Relaxed surfaces of LiNaAl2Te4 (I-42m)

Miller indices refer to the conventional cell with roughly a = 6.0 Å, c = 13.7 Å. A slab's termination, or an adsorbate's site, needn't be the most stable one. Unless it was free, the lattice is the bulk crystal's, which may come from another functional.

A (001) slab (8 Al, 4 Li, 4 Na and 16 Te atoms), relaxed in r2SCAN+rVV10 with the first 12 atoms held:
32
Lattice="6.0346 0 0 0 12.0692 0 0 0 28.7201" pbc="T T F"
Te 1.433 1.433 12.437
Te 4.601 4.601 12.437
Te 1.433 7.468 12.437
Te 4.601 10.636 12.437
Li 0 0 14.36
Na 3.017 3.017 14.36
Li 0 6.035 14.36
Na 3.017 9.052 14.36
Te 4.601 1.433 16.283
Te 1.433 4.601 16.283
Te 4.601 7.468 16.283
Te 1.433 10.636 16.283
Na 4.621 10.699 8.297
Li 5.117 5.076 8.736
Te 4.48 1.605 9.272
Te 1.624 4.428 9.287
Te 4.465 7.622 9.305
Te 1.564 10.553 9.29
Al 3.015 0.077 10.872
Al 0.042 2.971 10.872
Al 2.971 6.06 10.888
Al 0.063 9.048 10.886
Al 3.02 0.077 17.848
Al 5.993 2.971 17.848
Al 3.064 6.06 17.832
Al 5.972 9.048 17.834
Te 1.555 1.605 19.448
Te 4.411 4.428 19.433
Te 1.57 7.622 19.415
Te 4.471 10.553 19.43
Li 0.918 5.076 19.984
Na 1.414 10.699 20.423

A (110) slab (6 Al, 3 Li, 3 Na and 12 Te atoms), relaxed in r2SCAN+rVV10:
24
Lattice="8.1554 0 0 -3.6902 7.2728 0 0 0 27.6213" pbc="T T F"
Te 1.954 0.138 7.332
Li 7.664 0.536 8.438
Na 2.355 2.803 8.97
Al -0.648 5.933 9.03
Te -0.858 3.267 9.245
Te 1.929 6.303 9.658
Te -1.782 6.368 11.518
Al 4.435 0.039 11.74
Te 3.96 2.639 11.679
Al -1.753 3.683 11.654
Na 0.277 0.164 13.811
Te -0.383 3.02 13.811
Li 2.385 3.61 13.811
Te 1.986 6.376 13.811
Al 4.435 0.039 15.881
Te 3.96 2.639 15.942
Al -1.753 3.683 15.968
Te -1.782 6.368 16.103
Te 1.929 6.303 17.963
Te -0.858 3.267 18.376
Al -0.648 5.933 18.591
Na 2.355 2.803 18.652
Li 7.664 0.536 19.183
Te 1.954 0.138 20.289

A (213) slab (20 Al, 10 Li, 10 Na and 40 Te atoms), relaxed in r2SCAN+rVV10 with the first 30 atoms held:
80
Lattice="13.4937 0 0 -2.6987 16.0861 0 0 0 26.48" pbc="T T F"
Te 2.058 2.022 11.206
Te 0.708 10.065 11.206
Al 0 0.393 11.491
Al -1.349 8.436 11.491
Te 3.475 6.773 11.718
Te 2.125 14.816 11.718
Na 1.349 4.754 12.074
Na 0 12.797 12.074
Te 6.038 2.803 12.547
Te 4.689 10.846 12.547
Al 4.048 1.072 12.657
Al 2.699 9.115 12.657
Te 7.32 7.418 12.826
Te 5.971 15.461 12.826
Li 5.397 5.433 13.24
Li 4.048 13.476 13.24
Te 10.154 3.381 13.538
Te 8.805 11.424 13.538
Al 8.096 1.751 13.823
Al 6.747 9.794 13.823
Te 12.92 0.088 14.05
Te 11.571 8.131 14.05
Na 9.446 6.112 14.406
Na 8.096 14.155 14.406
Te 0.641 4.162 14.879
Te -0.708 12.205 14.879
Al 12.144 2.43 14.989
Al 10.795 10.473 14.989
Te 3.272 0.733 15.158
Te 1.923 8.776 15.158
Te 2.43 8.271 7.721
Te 3.831 0.275 7.757
Na 10.739 6.867 8.07
Te 2.346 12.884 8.425
Te 3.719 4.799 8.467
Te 7.926 0.539 8.688
Li 2.585 2.373 8.678
Te 6.513 8.665 8.696
Li 1.418 10.457 8.729
Al 4.461 7.255 9.095
Al 3.131 15.312 9.135
Na 6.44 3.175 9.498
Al 1.828 6.457 9.458
Na 5.112 11.436 9.515
Al 0.435 14.527 9.45
Te 8.761 5.2 9.581
Te 7.505 13.202 9.642
Te 11.616 1.284 9.964
Te 10.236 9.322 9.961
Te -2.008 14.139 10.238
Te -0.638 6.074 10.26
Al 8.229 7.581 10.365
Al 6.992 15.568 10.356
Li 10.7 3.725 10.841
Li 9.499 11.94 10.85
Te 4.574 5.198 15.703
Li -0.103 6.731 15.669
Te 3.236 13.157 15.923
Li -2.322 14.327 15.939
Al 2.92 3.148 16.079
Al 1.473 11.195 16.078
Te 7.419 1.378 16.324
Te 6.187 9.855 16.412
Al 6.068 3.522 17.107
Te 8.716 14.061 17.309
Li 9.731 0.145 17.38
Na 3.852 7.834 17.38
Na 2.312 15.893 17.436
Te 10.026 10.165 17.523
Te 11.64 2.109 17.556
Al 4.359 11.49 17.633
Al 10.562 4.417 17.713
Te 8.122 5.211 17.714
Al 7.804 11.701 17.701
Li 9.607 7.538 17.958
Te 12.098 6.368 18.143
Te 3.997 2.721 18.538
Te 2.053 10.531 18.594
Na -0.769 9.335 18.694
Te 5.987 11.921 19.571

A (305) slab (28 Al, 14 Li, 14 Na and 56 Te atoms), relaxed in r2SCAN+rVV10 with the first 44 atoms held:
112
Lattice="12.0692 0 0 -3.0173 25.7358 0 0 0 26.2276" pbc="T T F"
Na 3.017 13.03 11.077
Na 9.052 13.03 11.077
Te 1.433 10.543 11.233
Te 7.468 10.543 11.233
Al 3.017 8.446 11.484
Al 9.052 8.446 11.484
Te 1.584 1.463 11.925
Te 7.619 1.463 11.925
Li 3.017 3.862 11.892
Li 9.052 3.862 11.892
Te 1.584 6.26 11.858
Te 7.619 6.26 11.858
Al 0 25.014 12.299
Al 6.035 25.014 12.299
Te -1.584 22.916 12.551
Te 4.45 22.916 12.551
Na 0 20.429 12.706
Na 6.035 20.429 12.706
Te -1.584 17.943 12.862
Te 4.45 17.943 12.862
Al 0 15.845 13.114
Al 6.035 15.845 13.114
Li 0 11.261 13.521
Li 6.035 11.261 13.521
Te -1.433 13.66 13.488
Te 4.601 13.66 13.488
Te 4.601 8.863 13.555
Te 10.636 8.863 13.555
Al 0 6.677 13.929
Al 6.035 6.677 13.929
Te 4.45 4.58 14.18
Te 10.485 4.58 14.18
Na 0 2.093 14.336
Na 6.035 2.093 14.336
Te 1.433 25.342 14.492
Te 7.468 25.342 14.492
Al 3.017 23.245 14.743
Al 9.052 23.245 14.743
Te 1.584 21.059 15.117
Te 7.619 21.059 15.117
Te 1.584 16.262 15.184
Te 7.619 16.262 15.184
Li 3.017 18.661 15.151
Li 9.052 18.661 15.151
Te 0.047 0.537 7.26
Na 7.709 23.085 7.328
Te 7.359 0.655 7.598
Na -0.332 24.614 7.798
Te -1.43 21.757 7.885
Te 4.954 21.815 7.901
Te -1.676 17.384 8.439
Al 9.709 0.943 8.463
Te -1.349 12.557 8.51
Te 4.684 12.557 8.518
Te 4.362 17.406 8.454
Al 5.641 19.63 8.837
Li -0.253 15 8.897
Li 5.742 15.011 8.913
Al -0.483 19.643 8.855
Te 4.211 8.271 9.145
Na 0.115 5.821 9.228
Te 10.271 8.262 9.159
Na 6.037 5.763 9.3
Te 4.5 3.266 9.596
Al -0.518 10.475 9.551
Al 5.498 10.468 9.56
Te 10.563 3.174 9.674
Al 5.999 1.225 9.826
Al 0.087 1.101 9.87
Li 3.214 22.488 9.994
Te 1.674 19.955 10.244
Li 9.222 22.228 10.202
Te 1.508 24.71 10.168
Te 7.527 24.685 10.201
Te 7.73 19.842 10.359
Al 9.046 17.591 10.697
Al 2.983 17.666 10.682
Te 7.454 15.535 10.93
Te 1.427 15.573 10.929
Al 3.027 14.092 15.523
Al 9.055 14.086 15.525
Te 1.742 11.763 15.685
Te 7.662 11.844 15.69
Te 1.412 6.915 16.042
Te 7.465 6.978 16.084
Al 8.731 4.716 16.444
Li 2.662 0.085 16.458
Li 8.772 0.157 16.523
Al -0.03 4.679 16.531
Al 3.337 4.958 16.516
Na 9.365 9.345 16.498
Al -0.508 21.269 16.601
Al 5.514 21.294 16.589
Te 7.592 2.522 16.833
Te 1.753 2.803 16.77
Te -1.728 23.518 17.014
Te 4.324 23.549 16.994
Al -0.198 12.04 17.361
Al 5.767 12.088 17.467
Te -1.535 19.199 17.476
Te 4.492 19.222 17.468
Na 0.071 16.691 17.748
Na 6.105 16.735 17.744
Te 10.391 14.12 17.805
Te 4.315 14.218 17.804
Na 2.614 9.463 18.012
Li 5.739 7.647 18.081
Te 10.407 5.115 18.446
Li -0.064 7.349 18.372
Te 3.758 6.015 18.754
Te -0.617 10.014 18.756
Te 5.412 10.2 19

A (101) slab (12 Al, 6 Li, 6 Na and 24 Te atoms), relaxed in r2SCAN+rVV10 with the first 22 atoms held:
48
Lattice="8.1554 0 0 -3.6902 11.2128 0 0 0 31.4263" pbc="T T F"
Te 4.284 3.084 12.11
Te -1.639 8.691 12.11
Al 1.845 2.513 12.945
Al 4.078 8.119 12.945
Te 0.579 4.722 13.642
Te 2.811 10.329 13.642
Na 5.923 4.137 14.329
Na 0 9.743 14.329
Te 2.051 0.888 15.016
Te 4.284 6.495 15.016
Al 7.768 0.154 15.713
Al 1.845 5.761 15.713
Te 6.39 2.246 16.548
Te 0.467 7.852 16.548
Li 3.69 1.778 17.097
Li -2.233 7.385 17.097
Te 2.051 3.974 17.646
Te 4.284 9.58 17.646
Al -0.388 3.402 18.481
Al 1.845 9.008 18.481
Te 4.269 0.005 19.178
Te -1.654 5.612 19.178
Te -2.684 10.741 7.714
Te 2.758 3.877 8.024
Na -0.381 3.075 8.316
Na 2.981 9.081 8.632
Al 2.482 1.498 8.837
Te -1.714 5.496 9.305
Te 0.709 11.06 9.583
Al 4.131 4.883 10.14
Al -1.761 10.324 10.159
Te 0.633 1.385 10.931
Te 2.725 7.061 10.922
Li -0.067 6.334 11.332
Li 5.904 0.919 11.607
Na -2.38 10.698 19.932
Na 3.66 4.975 20.029
Te -0.216 1.914 20.594
Te 1.891 7.506 20.599
Al 5.488 1.421 21.379
Al -0.613 6.345 21.474
Al 0.505 9.626 21.5
Te -1.819 8.65 22.081
Te 3.955 3.161 22.27
Li 1.295 3.153 22.547
Li 3.574 8.714 22.544
Te 1.953 10.787 23.252
Te 0.251 5.361 23.543

A (103) slab (12 Al, 6 Li, 6 Na and 24 Te atoms), relaxed in r2SCAN+rVV10 with the first 18 atoms held:
48
Lattice="11.8044 0 0 3.085 11.6682 0 0 0 25.8452" pbc="T T F"
Na 11.269 0.142 11.085
Na 12.811 5.976 11.085
Te 2.217 1.052 11.646
Te 3.759 6.887 11.646
Al 5.367 4.823 12.004
Al 6.909 10.657 12.004
Te 7.861 5.646 12.27
Te 9.404 11.48 12.27
Li 9.726 3.67 12.923
Li 11.269 9.504 12.923
Te 12.324 4.466 13.575
Te 13.867 10.3 13.575
Al 2.282 2.518 13.841
Al 3.824 8.352 13.841
Te 4.699 3.517 14.199
Te 6.242 9.351 14.199
Na 6.641 1.365 14.76
Na 8.184 7.199 14.76
Na 8.806 8.924 7.466
Te 7.018 0.019 7.945
Te 8.316 5.814 8.005
Te 12.469 4.343 8.478
Te 14.13 10.157 8.491
Al 10.056 4.146 8.973
Al 11.733 10.031 9.05
Li 4.11 8.465 9.522
Li 2.563 2.732 9.553
Te 5.209 3.473 9.754
Te 6.724 9.252 9.776
Al 6.746 1.409 10.189
Al 8.295 7.195 10.224
Te 10.806 8.102 10.543
Te 9.242 2.262 10.574
Te 9.437 2.227 15.279
Te 10.99 8.041 15.291
Al 12.73 6.021 15.62
Al 11.177 0.241 15.653
Te 1.719 1.287 16.096
Te 3.321 7.018 16.063
Li 5.28 5.053 16.336
Li 6.671 10.992 16.273
Al 11.11 10.178 16.784
Al 9.686 4.258 16.887
Te 9.084 11.465 17.329
Te 7.69 5.629 17.394
Te 12.024 4.846 17.848
Te 13.34 10.832 17.894
Na 13.16 7.791 18.368
